Relaxed structures from a DFT study of these cases:
- the reaction O-H* + MoCl5 → O-MoCl4* + HCl at a full inhibitor layer of acetic acid (bound by AcOH + OH* → C2H3O2* + H2O; 5.4 per nm²), less one molecule per cell, on amorphous Al2O3 with 7.2 OH per nm²
- MoCl5 adsorbed on a full inhibitor layer of acetic acid (bound by AcOH + OH* → C2H3O2* + H2O; 5.4 per nm²), less one molecule per cell, on amorphous Al2O3 with 7.2 OH per nm²
- the reaction MoCl5 → MoCl4* + Cl* at a full inhibitor layer of acetic acid (bound by AcOH + OH* → C2H3O2* + H2O; 5.4 per nm²) on amorphous Al2O3 with 7.2 OH per nm²
- the reaction MoCl5 → MoCl4* + Cl* at a full inhibitor layer of acetic acid (bound by AcOH + OH* → C2H3O2* + H2O; 5.4 per nm²), less one molecule per cell, on amorphous Al2O3 with 7.2 OH per nm²
- the reaction [C2H3O2]* + MoCl5 → Cl* + [C2H3O2]MoCl4* at a full inhibitor layer of acetic acid (bound by AcOH + OH* → C2H3O2* + H2O; 5.4 per nm²) on amorphous Al2O3 with 7.2 OH per nm²
- MoCl5 adsorbed on a full inhibitor layer of acetic acid (bound by AcOH + OH* → C2H3O2* + H2O; 5.4 per nm²) on amorphous Al2O3 with 7.2 OH per nm²
- the reaction O-H* + MoCl5 → O-MoCl4* + HCl at a full inhibitor layer of acetic acid (bound by AcOH + OH* → C2H3O2* + H2O; 5.4 per nm²) on amorphous Al2O3 with 7.2 OH per nm²

They can include metastable forms and reference structures, such as a clean host or a free molecule. Learned potentials proposed many of the starting structures, and made any amorphous part.

A slab (Al36C10H24O66), relaxed in r2SCAN+rVV10 with the first 52 atoms held:
136
Lattice="10.3634 0 0 -0.0736 10.699 0 0 0 27.5" pbc="T T F"
H 0.559 4.656 6
H 9.607 0.713 6.199
H 5.632 10.403 6.731
O 0.467 5.129 6.829
O 9.748 10.666 6.761
H 9.216 6.821 7.071
O 5.081 10.394 7.52
H 5.85 3.325 7.611
H 1.074 0.032 7.696
O 8.667 6.339 7.703
O 9.895 2.857 7.856
O 7.309 9.059 7.923
O 7.394 1.112 8.008
O 5.21 2.731 8.013
O 2.407 3.369 8.13
Al 9.449 4.684 8.081
Al 1.776 5.05 8.104
O 2.843 6.349 8.106
Al 8.641 10.293 8.097
O 1.708 0.529 8.281
Al 1.059 2.227 8.485
Al 5.694 1.061 8.626
O 7.882 4.029 8.639
O 9.609 8.793 8.656
Al 8.473 2.212 8.85
Al 5.698 9.097 8.78
Al 8.071 7.672 8.858
O 3.776 9.044 9.201
Al 3.864 3.176 9.336
O 0.419 4.942 9.326
O 9.387 0.712 9.424
Al 3.141 7.388 9.432
O 4.031 1.361 9.509
O 6.329 7.542 9.528
Al 2.936 10.63 9.5
O 5.972 10.427 9.972
Al 6.879 4.149 10.114
O 0.801 2.328 10.245
O 5.134 4.168 10.174
Al 10.305 8.272 10.16
O 1.593 7.613 10.329
O 9.011 7.104 10.36
O 7.605 2.534 10.503
O 2.728 4.054 10.619
Al 0.226 0.58 10.739
O 4.096 6.629 10.674
Al 0.954 4.024 10.781
O 1.936 10.629 10.955
O 7.274 5.504 11.122
Al 5.875 6.843 11.183
O 9.971 9.604 11.252
Al 4.009 4.947 11.604
Al 5.891 10.167 11.637
Al 8.893 5.905 11.686
O 10.041 4.507 11.931
Al 8.063 1.859 12.1
Al 1.975 7.301 12.101
O 6.371 8.489 12.135
O 9.75 1.27 12.28
O 4.406 10.594 12.507
O 6.835 0.681 12.555
O 2.436 5.662 12.551
O 5.273 5.944 12.62
O 0.298 7.468 12.738
Al 2.564 10.396 12.674
O 4.531 3.623 12.787
Al 10.043 9.127 12.919
O 2.875 8.53 13.031
O 2.332 1.436 13.22
O 7.72 3.2 13.217
O 8.567 5.894 13.435
O 0.891 10.178 13.567
Al 0.464 1.178 13.821
Al 3.51 2.574 13.758
Al 6.062 3.444 13.762
Al 9.478 4.28 13.803
Al 6.907 8.553 13.864
O 8.687 8.578 13.916
Al 5.422 0.372 14.01
O 0.217 2.883 14.337
Al 2.107 5.406 14.275
Al 5.086 6.12 14.312
Al 9.664 6.959 14.438
O 5.108 2.032 14.5
H 1.534 3.328 14.647
O 0.405 5.507 14.596
O 2.515 3.721 14.69
O 5.489 7.791 14.658
Al 3.624 8.318 14.691
O 6.677 10.11 14.706
O 3.427 6.424 14.879
O 6.083 4.807 14.981
O 4.015 10.129 14.959
O 9.4 0.89 15.182
O 8.709 3.943 15.534
O 0.412 7.997 15.517
H 3.326 10.607 15.463
Al 7.99 10.627 15.743
O 1.894 1.009 15.808
O 8.342 6.697 15.795
Al 9.667 2.512 15.97
Al 7.542 5.117 15.99
O 2.478 8.524 16.116
C 1.256 8.317 16.39
H 8.515 7.101 16.667
O 7.05 1.056 16.78
C 1.834 1.81 16.766
O 8.274 9.388 16.946
O 0.811 2.551 16.991
H 3.851 1.397 17.38
H 6.25 7.857 17.38
O 8.698 2.294 17.589
H 5.561 9.448 17.611
C 7.563 1.773 17.708
C 2.983 1.961 17.717
O 6.969 5.082 17.671
H 3.236 3.018 17.804
C 0.826 8.502 17.805
H 0.194 9.392 17.863
C 6.255 8.719 18.045
H 0.19 7.674 18.12
C 7.614 9.367 18.111
O 8.452 6.543 18.505
H 1.685 8.61 18.46
H 2.676 1.617 18.707
C 7.527 5.756 18.659
H 6.138 2.898 18.75
C 6.755 2.014 18.934
H 5.91 8.451 19.041
H 6.114 1.162 19.141
O 8.056 9.88 19.114
H 7.411 2.212 19.777
H 5.871 5.29 19.948
C 6.939 5.49 20.014
H 7.421 4.603 20.43
H 7.142 6.329 20.674

A slab (Al36C10Cl5H24MoO66, net moment 1 μB), relaxed in r2SCAN+rVV10 with the first 52 atoms held:
142
Lattice="10.3634 0 0 -0.0736 10.699 0 0 0 30" pbc="T T F"
H 0.559 4.656 6
H 9.607 0.713 6.199
H 5.632 10.403 6.731
O 0.467 5.129 6.829
O 9.748 10.666 6.761
H 9.216 6.821 7.071
O 5.081 10.394 7.52
H 5.85 3.325 7.611
H 1.074 0.032 7.696
O 8.667 6.339 7.703
O 9.895 2.857 7.856
O 7.309 9.059 7.923
O 7.394 1.112 8.008
O 5.21 2.731 8.013
O 2.407 3.369 8.13
Al 9.449 4.684 8.081
Al 1.776 5.05 8.104
O 2.843 6.349 8.106
Al 8.641 10.293 8.097
O 1.708 0.529 8.281
Al 1.059 2.227 8.485
Al 5.694 1.061 8.626
O 7.882 4.029 8.639
O 9.609 8.793 8.656
Al 8.473 2.212 8.85
Al 5.698 9.097 8.78
Al 8.071 7.672 8.858
O 3.776 9.044 9.201
Al 3.864 3.176 9.336
O 0.419 4.942 9.326
O 9.387 0.712 9.424
Al 3.141 7.388 9.432
O 4.031 1.361 9.509
O 6.329 7.542 9.528
Al 2.936 10.63 9.5
O 5.972 10.427 9.972
Al 6.879 4.149 10.114
O 0.801 2.328 10.245
O 5.134 4.168 10.174
Al 10.305 8.272 10.16
O 1.593 7.613 10.329
O 9.011 7.104 10.36
O 7.605 2.534 10.503
O 2.728 4.054 10.619
Al 0.226 0.58 10.739
O 4.096 6.629 10.674
Al 0.954 4.024 10.781
O 1.936 10.629 10.955
O 7.274 5.504 11.122
Al 5.875 6.843 11.183
O 9.971 9.604 11.252
Al 4.009 4.947 11.604
Al 5.865 10.14 11.64
Al 8.888 5.899 11.652
O 10.037 4.531 11.898
Al 8.1 1.929 12.069
O 6.361 8.491 12.126
O 9.738 1.302 12.206
Al 2.012 7.361 12.174
O 6.949 0.644 12.467
O 2.45 5.687 12.565
O 5.286 5.914 12.621
Al 2.55 10.519 12.731
O 4.477 3.612 12.815
O 0.349 7.557 12.795
O 4.491 10.626 12.764
Al 10.055 9.197 12.941
O 2.301 1.603 13.088
O 7.698 3.262 13.139
O 2.886 8.638 13.214
O 8.576 5.951 13.382
O 0.874 10.314 13.545
Al 0.438 1.331 13.68
Al 6.069 3.606 13.705
Al 9.488 4.335 13.776
Al 5.836 0.621 13.873
Al 3.552 2.527 13.944
Al 6.9 8.575 13.865
O 8.683 8.618 13.913
O 0.142 2.945 14.236
Al 2.106 5.315 14.273
Al 5.05 6.129 14.317
Al 9.645 6.981 14.397
O 5.347 2.134 14.491
O 0.413 5.549 14.553
O 5.479 7.802 14.595
O 6.724 10.142 14.756
O 2.85 3.845 14.92
O 3.374 6.464 14.866
Al 3.637 8.245 14.868
O 6.096 4.888 14.987
O 9.391 0.944 15.139
O 8.695 4.046 15.448
O 0.407 8.03 15.488
Cl 2.969 0.887 15.658
O 8.314 6.743 15.797
Al 8.102 10.602 15.833
Al 9.644 2.6 15.883
H 2.763 3.73 15.971
Al 7.534 5.154 16.042
H 4.014 10.337 16.15
O 4.409 9.384 16.287
H 8.284 7.494 16.425
C 1.221 7.703 16.375
O 2.337 8.364 16.429
O 0.738 2.799 16.841
O 8.444 9.174 16.896
O 7.122 0.849 16.951
H 0.184 5.94 16.965
C 0.989 6.58 17.308
O 2.664 3.685 17.412
H 1.916 6.02 17.447
O 8.56 2.46 17.452
Cl 4.74 6.683 17.569
C 7.539 1.792 17.712
C 1.562 3.195 17.731
O 6.992 4.945 17.699
C 9.149 9.566 17.959
O 9.651 10.676 17.987
Mo 3.989 8.799 18.082
H 0.714 6.968 18.287
Cl 3.285 0.197 18.603
H 5.863 2.677 18.615
O 8.93 5.355 18.723
C 7.717 5.209 18.762
H 9.031 7.582 18.842
C 6.73 2.086 18.926
C 9.24 8.615 19.109
C 1.149 3.065 19.161
H 0.739 2.068 19.324
H 0.341 3.781 19.338
Cl 5.855 9.18 19.285
H 6.356 1.161 19.359
H 7.313 2.654 19.645
H 10.221 8.709 19.572
Cl 2.621 7.93 19.681
H 1.982 3.266 19.83
H 8.505 8.93 19.853
H 6 4.812 20.011
C 6.926 5.383 20.028
H 6.654 6.441 20.096
H 7.535 5.133 20.894

A slab (Al36C10Cl5H24MoO66, net moment 1 μB), relaxed in r2SCAN+rVV10 with the first 52 atoms held:
142
Lattice="10.3634 0 0 -0.0736 10.699 0 0 0 30" pbc="T T F"
H 0.559 4.656 6
H 9.607 0.713 6.199
H 5.632 10.403 6.731
O 0.467 5.129 6.829
O 9.748 10.666 6.761
H 9.216 6.821 7.071
O 5.081 10.394 7.52
H 5.85 3.325 7.611
H 1.074 0.032 7.696
O 8.667 6.339 7.703
O 9.895 2.857 7.856
O 7.309 9.059 7.923
O 7.394 1.112 8.008
O 5.21 2.731 8.013
O 2.407 3.369 8.13
Al 9.449 4.684 8.081
Al 1.776 5.05 8.104
O 2.843 6.349 8.106
Al 8.641 10.293 8.097
O 1.708 0.529 8.281
Al 1.059 2.227 8.485
Al 5.694 1.061 8.626
O 7.882 4.029 8.639
O 9.609 8.793 8.656
Al 8.473 2.212 8.85
Al 5.698 9.097 8.78
Al 8.071 7.672 8.858
O 3.776 9.044 9.201
Al 3.864 3.176 9.336
O 0.419 4.942 9.326
O 9.387 0.712 9.424
Al 3.141 7.388 9.432
O 4.031 1.361 9.509
O 6.329 7.542 9.528
Al 2.936 10.63 9.5
O 5.972 10.427 9.972
Al 6.879 4.149 10.114
O 0.801 2.328 10.245
O 5.134 4.168 10.174
Al 10.305 8.272 10.16
O 1.593 7.613 10.329
O 9.011 7.104 10.36
O 7.605 2.534 10.503
O 2.728 4.054 10.619
Al 0.226 0.58 10.739
O 4.096 6.629 10.674
Al 0.954 4.024 10.781
O 1.936 10.629 10.955
O 7.274 5.504 11.122
Al 5.875 6.843 11.183
O 9.971 9.604 11.252
Al 4.009 4.947 11.604
Al 5.864 10.141 11.64
Al 8.888 5.899 11.652
O 10.037 4.531 11.898
Al 8.099 1.928 12.069
O 6.361 8.492 12.127
O 9.738 1.302 12.206
Al 2.012 7.361 12.173
O 6.948 0.644 12.467
O 2.451 5.687 12.566
O 5.286 5.916 12.621
Al 2.55 10.52 12.729
O 4.478 3.611 12.814
O 0.349 7.556 12.793
O 4.49 10.626 12.766
Al 10.055 9.196 12.941
O 2.301 1.603 13.086
O 7.695 3.26 13.14
O 2.886 8.638 13.213
O 8.577 5.95 13.382
O 0.874 10.314 13.544
Al 0.439 1.331 13.679
Al 6.067 3.605 13.707
Al 9.49 4.335 13.777
Al 5.837 0.621 13.874
Al 3.55 2.528 13.943
Al 6.9 8.577 13.865
O 8.683 8.617 13.913
O 0.144 2.945 14.235
Al 2.107 5.317 14.275
Al 5.051 6.131 14.316
Al 9.644 6.981 14.397
O 5.343 2.133 14.493
O 0.413 5.549 14.554
O 5.479 7.805 14.596
O 6.727 10.144 14.758
O 2.854 3.847 14.918
O 3.376 6.464 14.867
Al 3.636 8.246 14.867
O 6.095 4.888 14.987
O 9.396 0.945 15.142
O 8.695 4.044 15.447
O 0.409 8.032 15.484
Cl 2.953 0.898 15.663
O 8.316 6.741 15.798
Al 8.106 10.603 15.835
Al 9.65 2.603 15.884
H 2.772 3.736 15.97
Al 7.535 5.152 16.041
H 3.991 10.352 16.138
O 4.4 9.4 16.278
H 8.283 7.494 16.425
C 1.221 7.707 16.374
O 2.338 8.365 16.426
O 0.744 2.828 16.838
O 8.443 9.171 16.896
O 7.132 0.85 16.958
H 0.176 5.95 16.97
C 0.983 6.587 17.311
O 2.678 3.692 17.412
O 8.574 2.459 17.456
H 1.908 6.024 17.451
Cl 4.75 6.701 17.572
C 7.553 1.792 17.719
C 1.573 3.207 17.73
O 6.99 4.938 17.696
C 9.15 9.561 17.958
O 9.661 10.667 17.983
Mo 3.993 8.816 18.074
H 0.711 6.981 18.289
Cl 3.323 0.223 18.604
H 5.882 2.675 18.63
O 8.922 5.356 18.728
C 7.71 5.207 18.762
C 6.749 2.083 18.936
H 9.003 7.584 18.855
C 9.229 8.615 19.114
C 1.165 3.064 19.159
H 0.768 2.06 19.317
H 0.348 3.768 19.343
Cl 5.857 9.183 19.285
H 6.376 1.158 19.369
H 10.213 8.696 19.573
H 7.335 2.65 19.654
Cl 2.613 7.963 19.672
H 1.997 3.269 19.828
H 8.504 8.95 19.859
H 5.985 4.816 20.001
C 6.912 5.383 20.024
H 6.644 6.442 20.09
H 7.515 5.131 20.893

A slab (Al36C10Cl5H24MoO66, net moment 1 μB), relaxed in r2SCAN+rVV10 with the first 52 atoms held:
142
Lattice="10.3634 0 0 -0.0736 10.699 0 0 0 30" pbc="T T F"
H 0.559 4.656 6
H 9.607 0.713 6.199
H 5.632 10.403 6.731
O 0.467 5.129 6.829
O 9.748 10.666 6.761
H 9.216 6.821 7.071
O 5.081 10.394 7.52
H 5.85 3.325 7.611
H 1.074 0.032 7.696
O 8.667 6.339 7.703
O 9.895 2.857 7.856
O 7.309 9.059 7.923
O 7.394 1.112 8.008
O 5.21 2.731 8.013
O 2.407 3.369 8.13
Al 9.449 4.684 8.081
Al 1.776 5.05 8.104
O 2.843 6.349 8.106
Al 8.641 10.293 8.097
O 1.708 0.529 8.281
Al 1.059 2.227 8.485
Al 5.694 1.061 8.626
O 7.882 4.029 8.639
O 9.609 8.793 8.656
Al 8.473 2.212 8.85
Al 5.698 9.097 8.78
Al 8.071 7.672 8.858
O 3.776 9.044 9.201
Al 3.864 3.176 9.336
O 0.419 4.942 9.326
O 9.387 0.712 9.424
Al 3.141 7.388 9.432
O 4.031 1.361 9.509
O 6.329 7.542 9.528
Al 2.936 10.63 9.5
O 5.972 10.427 9.972
Al 6.879 4.149 10.114
O 0.801 2.328 10.245
O 5.134 4.168 10.174
Al 10.305 8.272 10.16
O 1.593 7.613 10.329
O 9.011 7.104 10.36
O 7.605 2.534 10.503
O 2.728 4.054 10.619
Al 0.226 0.58 10.739
O 4.096 6.629 10.674
Al 0.954 4.024 10.781
O 1.936 10.629 10.955
O 7.274 5.504 11.122
Al 5.875 6.843 11.183
O 9.971 9.604 11.252
Al 4.009 4.947 11.604
Al 5.894 10.16 11.638
Al 8.874 5.909 11.663
O 10.035 4.545 11.917
Al 8.078 1.846 12.115
Al 2.029 7.3 12.077
O 6.396 8.485 12.129
O 9.762 1.241 12.289
O 2.46 5.658 12.549
O 4.411 10.581 12.52
O 6.844 0.661 12.567
O 5.286 5.916 12.615
O 0.37 7.555 12.726
Al 2.561 10.386 12.692
O 4.513 3.585 12.764
Al 10.01 9.2 12.92
O 2.905 8.526 13.009
O 7.719 3.203 13.207
O 2.325 1.412 13.267
O 8.608 5.998 13.429
O 0.878 10.179 13.607
Al 6.051 3.401 13.733
Al 3.522 2.541 13.757
Al 9.471 4.38 13.795
Al 0.471 1.192 13.89
Al 6.935 8.545 13.872
O 8.718 8.524 13.936
Al 5.451 0.326 14.02
Al 9.862 7.006 14.241
O 0.107 2.911 14.286
Al 2.179 5.371 14.278
Al 5.17 6.061 14.328
O 5.106 1.983 14.492
O 0.478 5.538 14.517
O 5.5 7.766 14.605
H 1.563 3.314 14.725
O 2.518 3.675 14.71
Al 3.654 8.254 14.651
O 6.691 10.067 14.749
O 3.493 6.378 14.874
O 6.029 4.666 14.981
O 4.015 10.069 14.955
O 9.055 0.978 15.114
O 8.73 4.223 15.487
O 0.247 7.896 15.642
H 3.417 10.482 15.59
Al 9.361 2.607 15.727
O 1.388 1.014 15.77
O 2.383 8.439 15.979
Al 7.847 10.664 15.976
Al 7.278 4.66 16.39
C 1.212 8.202 16.394
O 7.283 6.565 16.512
O 7.241 2.787 16.738
O 6.506 0.737 16.922
C 1.125 1.559 16.874
O 0.206 2.438 17.029
O 8.077 9.222 17.071
C 6.371 1.958 17.18
H 4.494 2.903 17.242
C 6.282 6.481 17.313
H 5.729 8.54 17.28
O 5.909 5.296 17.586
C 0.944 8.359 17.848
H 2.631 0.415 17.883
O 8.953 0.375 17.871
C 5.191 2.428 17.941
Cl 2.356 5.091 17.858
C 5.563 7.649 17.877
H 4.506 7.397 17.96
H 0.659 9.399 18.022
C 1.903 1.196 18.092
O 8.463 4.675 18.139
C 8.509 9.902 18.09
H 0.123 7.717 18.156
H 4.713 1.583 18.426
H 1.836 8.145 18.433
H 2.396 2.089 18.478
H 5.473 3.186 18.668
H 1.526 4.59 18.74
H 1.202 0.881 18.866
H 5.938 7.816 18.889
H 8.379 8.237 19.444
C 8.451 9.321 19.455
Mo 8.719 4.532 19.812
H 7.562 9.736 19.94
H 9.307 9.643 20.046
Cl 0.352 3.34 20.157
Cl 7.667 2.558 20.429
Cl 10.015 6.352 20.477
Cl 6.937 5.65 20.776

A slab (Al36C10Cl4H23MoO66, net moment 1 μB), relaxed in r2SCAN+rVV10 with the first 52 atoms held:
140
Lattice="10.3634 0 0 -0.0736 10.699 0 0 0 30" pbc="T T F"
H 0.559 4.656 6
H 9.607 0.713 6.199
H 5.632 10.403 6.731
O 0.467 5.129 6.829
O 9.748 10.666 6.761
H 9.216 6.821 7.071
O 5.081 10.394 7.52
H 5.85 3.325 7.611
H 1.074 0.032 7.696
O 8.667 6.339 7.703
O 9.895 2.857 7.856
O 7.309 9.059 7.923
O 7.394 1.112 8.008
O 5.21 2.731 8.013
O 2.407 3.369 8.13
Al 9.449 4.684 8.081
Al 1.776 5.05 8.104
O 2.843 6.349 8.106
Al 8.641 10.293 8.097
O 1.708 0.529 8.281
Al 1.059 2.227 8.485
Al 5.694 1.061 8.626
O 7.882 4.029 8.639
O 9.609 8.793 8.656
Al 8.473 2.212 8.85
Al 5.698 9.097 8.78
Al 8.071 7.672 8.858
O 3.776 9.044 9.201
Al 3.864 3.176 9.336
O 0.419 4.942 9.326
O 9.387 0.712 9.424
Al 3.141 7.388 9.432
O 4.031 1.361 9.509
O 6.329 7.542 9.528
Al 2.936 10.63 9.5
O 5.972 10.427 9.972
Al 6.879 4.149 10.114
O 0.801 2.328 10.245
O 5.134 4.168 10.174
Al 10.305 8.272 10.16
O 1.593 7.613 10.329
O 9.011 7.104 10.36
O 7.605 2.534 10.503
O 2.728 4.054 10.619
Al 0.226 0.58 10.739
O 4.096 6.629 10.674
Al 0.954 4.024 10.781
O 1.936 10.629 10.955
O 7.274 5.504 11.122
Al 5.875 6.843 11.183
O 9.971 9.604 11.252
Al 4.009 4.947 11.604
Al 5.896 10.159 11.638
Al 8.876 5.907 11.663
O 10.031 4.538 11.917
Al 8.078 1.846 12.112
Al 2.028 7.301 12.074
O 6.396 8.486 12.134
O 9.762 1.243 12.289
O 2.452 5.656 12.539
O 4.413 10.581 12.52
O 6.846 0.663 12.565
O 5.282 5.919 12.616
O 0.367 7.543 12.72
Al 2.563 10.386 12.693
O 4.511 3.588 12.764
Al 10.011 9.191 12.921
O 2.902 8.525 13.007
O 7.724 3.211 13.199
O 2.323 1.411 13.274
O 8.602 5.984 13.43
O 0.875 10.178 13.607
Al 6.054 3.406 13.734
Al 3.523 2.542 13.756
Al 9.437 4.359 13.794
Al 0.469 1.188 13.882
Al 6.938 8.547 13.879
O 8.719 8.51 13.929
Al 5.458 0.325 14.021
Al 9.856 6.993 14.238
O 0.121 2.908 14.285
Al 2.17 5.368 14.261
Al 5.163 6.061 14.33
O 5.108 1.983 14.481
O 0.468 5.525 14.53
O 5.501 7.765 14.612
Al 3.655 8.256 14.648
H 1.562 3.312 14.717
O 2.518 3.677 14.719
O 6.703 10.072 14.751
O 3.48 6.38 14.865
O 4.014 10.072 14.946
O 6.022 4.67 14.979
O 9.058 0.984 15.133
O 8.703 4.179 15.495
O 0.274 7.901 15.609
H 3.448 10.473 15.616
Al 9.408 2.603 15.735
O 1.403 1.004 15.815
Al 7.898 0 16.012
O 2.4 8.446 15.987
Al 7.25 4.623 16.418
C 1.23 8.173 16.383
O 7.316 6.536 16.537
O 7.093 2.765 16.71
O 6.411 0.703 16.909
C 1.128 1.546 16.916
O 0.236 2.461 17.049
H 4.24 2.559 17.007
C 6.227 1.929 17.127
O 8.132 9.234 17.078
H 5.706 8.534 17.217
C 6.304 6.492 17.327
O 5.866 5.326 17.58
C 4.978 2.371 17.794
C 0.964 8.224 17.844
O 8.851 0.449 17.862
C 5.653 7.693 17.904
H 2.589 0.391 17.985
O 8.377 4.532 18.117
H 0.103 7.615 18.102
H 0.755 9.262 18.111
C 8.534 9.941 18.089
C 1.824 1.14 18.169
H 4.628 7.449 18.177
H 4.617 1.577 18.441
H 5.123 3.289 18.353
H 1.839 7.909 18.409
H 2.239 2.02 18.661
H 6.192 7.959 18.816
H 1.062 0.761 18.854
H 8.64 8.271 19.447
C 8.6 9.357 19.453
Mo 8.589 4.409 19.806
H 7.697 9.678 19.981
H 9.439 9.776 20.007
Cl 10.223 6.021 20.261
Cl 7.074 2.715 20.35
Cl 10.217 2.88 20.403
Cl 7.103 5.873 20.801

A slab (Al36C10Cl5H24MoO66, net moment 1 μB), relaxed in r2SCAN+rVV10 with the first 52 atoms held:
142
Lattice="10.3634 0 0 -0.0736 10.699 0 0 0 30" pbc="T T F"
H 0.559 4.656 6
H 9.607 0.713 6.199
H 5.632 10.403 6.731
O 0.467 5.129 6.829
O 9.748 10.666 6.761
H 9.216 6.821 7.071
O 5.081 10.394 7.52
H 5.85 3.325 7.611
H 1.074 0.032 7.696
O 8.667 6.339 7.703
O 9.895 2.857 7.856
O 7.309 9.059 7.923
O 7.394 1.112 8.008
O 5.21 2.731 8.013
O 2.407 3.369 8.13
Al 9.449 4.684 8.081
Al 1.776 5.05 8.104
O 2.843 6.349 8.106
Al 8.641 10.293 8.097
O 1.708 0.529 8.281
Al 1.059 2.227 8.485
Al 5.694 1.061 8.626
O 7.882 4.029 8.639
O 9.609 8.793 8.656
Al 8.473 2.212 8.85
Al 5.698 9.097 8.78
Al 8.071 7.672 8.858
O 3.776 9.044 9.201
Al 3.864 3.176 9.336
O 0.419 4.942 9.326
O 9.387 0.712 9.424
Al 3.141 7.388 9.432
O 4.031 1.361 9.509
O 6.329 7.542 9.528
Al 2.936 10.63 9.5
O 5.972 10.427 9.972
Al 6.879 4.149 10.114
O 0.801 2.328 10.245
O 5.134 4.168 10.174
Al 10.305 8.272 10.16
O 1.593 7.613 10.329
O 9.011 7.104 10.36
O 7.605 2.534 10.503
O 2.728 4.054 10.619
Al 0.226 0.58 10.739
O 4.096 6.629 10.674
Al 0.954 4.024 10.781
O 1.936 10.629 10.955
O 7.274 5.504 11.122
Al 5.875 6.843 11.183
O 9.971 9.604 11.252
Al 4.009 4.947 11.604
Al 5.894 10.163 11.63
Al 8.892 5.91 11.696
O 10.041 4.506 11.933
Al 8.076 1.845 12.092
Al 1.969 7.292 12.097
O 6.391 8.499 12.123
O 9.762 1.266 12.291
O 2.426 5.652 12.543
O 4.406 10.59 12.49
O 6.845 0.667 12.558
O 5.26 5.954 12.638
O 4.544 3.598 12.735
O 0.293 7.458 12.741
Al 2.561 10.382 12.662
Al 10.032 9.116 12.919
O 2.869 8.528 13.015
O 2.339 1.424 13.208
O 7.739 3.183 13.205
O 8.571 5.883 13.45
O 0.885 10.163 13.564
Al 3.519 2.575 13.713
Al 6.069 3.433 13.712
Al 0.487 1.166 13.84
Al 9.484 4.274 13.797
Al 6.907 8.589 13.858
O 8.679 8.557 13.924
Al 5.404 0.373 13.993
O 0.242 2.883 14.344
Al 2.119 5.405 14.27
Al 5.114 6.133 14.357
O 5.102 2.031 14.474
Al 9.659 6.945 14.464
H 1.554 3.324 14.629
O 0.417 5.501 14.604
O 5.48 7.836 14.61
O 2.539 3.714 14.671
Al 3.632 8.308 14.667
O 6.664 10.144 14.741
O 6.106 4.768 14.912
O 3.429 6.432 14.86
O 4.004 10.13 14.938
O 9.385 0.92 15.217
H 3.273 10.596 15.387
O 8.723 3.935 15.526
O 0.387 7.993 15.558
O 1.771 0.928 15.692
Al 7.981 0.08 15.779
O 8.374 6.651 15.853
Al 9.712 2.541 15.966
Al 7.519 5.089 15.965
O 2.474 8.536 16.085
C 1.252 8.38 16.378
C 1.808 1.633 16.721
H 8.473 7.115 16.712
O 7.017 1.3 16.762
O 0.888 2.484 17.012
O 8.24 9.57 17.007
O 5.453 6.412 17.086
H 3.779 2.155 17.247
H 3.36 0.48 17.61
C 2.987 1.504 17.634
O 8.785 2.321 17.616
C 7.593 1.944 17.709
O 6.969 4.893 17.651
H 5.468 8.646 17.726
C 0.849 8.74 17.772
H 0.504 9.778 17.752
Cl 2.699 5.052 17.851
C 7.545 8.854 17.853
C 6.019 5.747 17.955
H 5.954 10.334 17.981
H 0.009 8.138 18.111
C 6.168 9.305 18.25
O 7.998 7.797 18.285
H 1.701 8.664 18.445
Cl 9.928 5.321 18.588
H 2.763 1.802 18.654
H 5.794 2.408 18.75
C 6.838 2.191 18.968
H 6.028 9.137 19.318
C 5.708 5.86 19.411
H 7.294 3.001 19.528
H 6.867 1.273 19.564
Mo 1.425 4.463 19.584
H 4.863 6.523 19.577
H 5.492 4.877 19.828
H 6.596 6.252 19.909
Cl 0.274 2.648 20.223
Cl 3.298 3.549 20.669
Cl 1.431 6.126 21.077
